Relaxed structures from a DFT study of one Cs atom on free-standing monolayer 1H-MoS2 with one Mo vacancy

They can include metastable forms and reference structures, such as a clean host or a free molecule. Learned potentials proposed many of the starting structures, and made any amorphous part.

A slab (CsMo26S54, net moment 1 μB), relaxed in r2SCAN+rVV10:
81
Lattice="14.2758 8.2421 0 -14.2758 8.2421 0 0 0 17" pbc="T T F"
S 1.716 15.491 5.545
S -3.145 1.816 5.615
S 3.117 1.804 5.595
S -7.897 4.559 5.568
S -4.741 4.568 5.586
S -1.59 4.599 5.602
S 1.578 4.617 5.59
S 4.735 4.568 5.578
S 7.904 4.569 5.577
S -9.462 7.304 5.571
S -6.327 7.315 5.573
S -3.166 7.342 5.578
S 3.164 7.341 5.578
S 6.333 7.312 5.579
S 9.494 7.319 5.599
S 12.653 7.305 5.64
S -0.005 7.351 5.578
S -7.956 10.073 5.576
S -4.777 10.071 5.576
S -1.588 10.098 5.575
S 1.575 10.094 5.574
S 4.777 10.061 5.573
S 7.949 10.064 5.586
S -3.215 12.805 5.584
S 3.223 12.781 5.569
S -0.004 12.884 5.589
S 0 1.854 5.659
Mo 4.726 2.737 7.136
Mo 1.519 2.79 7.15
Mo -9.474 5.469 7.125
Mo -6.33 5.484 7.135
Mo -3.177 5.52 7.143
Mo -0.004 5.535 7.147
Mo 3.172 5.516 7.139
Mo 6.323 5.48 7.137
Mo 9.479 5.477 7.144
Mo -11.073 8.179 7.119
Mo -7.906 8.237 7.129
Mo -4.758 8.244 7.133
Mo 4.757 8.239 7.134
Mo 7.906 8.233 7.142
Mo -1.585 8.268 7.136
Mo 1.579 8.265 7.134
Mo -6.368 10.984 7.134
Mo -3.192 10.978 7.135
Mo -0.007 11.023 7.131
Mo 3.189 10.969 7.129
Mo 6.361 10.981 7.135
Mo 1.66 13.744 7.111
Mo -1.661 13.772 7.139
Mo -4.747 2.741 7.153
Mo -1.578 2.774 7.176
Mo 11.082 8.223 7.171
S -7.907 4.564 8.695
S -4.75 4.582 8.701
S -1.596 4.632 8.705
S 1.587 4.631 8.7
S 4.737 4.566 8.695
S 7.899 4.562 8.699
S -12.569 7.257 8.684
S -9.468 7.302 8.675
S -6.332 7.319 8.691
S 3.165 7.346 8.693
S 6.325 7.312 8.696
S 9.468 7.307 8.702
S 12.584 7.265 8.739
S -3.17 7.351 8.695
S -0.003 7.363 8.699
S -11.15 10.033 8.673
S -7.955 10.068 8.688
S -4.779 10.07 8.691
S -1.585 10.1 8.692
S 1.578 10.098 8.687
S 4.771 10.065 8.691
S 7.933 10.065 8.7
S 11.11 10.067 8.719
S -3.217 12.794 8.694
S 3.216 12.791 8.674
S 0.01 12.887 8.663
S -0.002 1.956 8.752
Cs 0.049 16.446 11.455
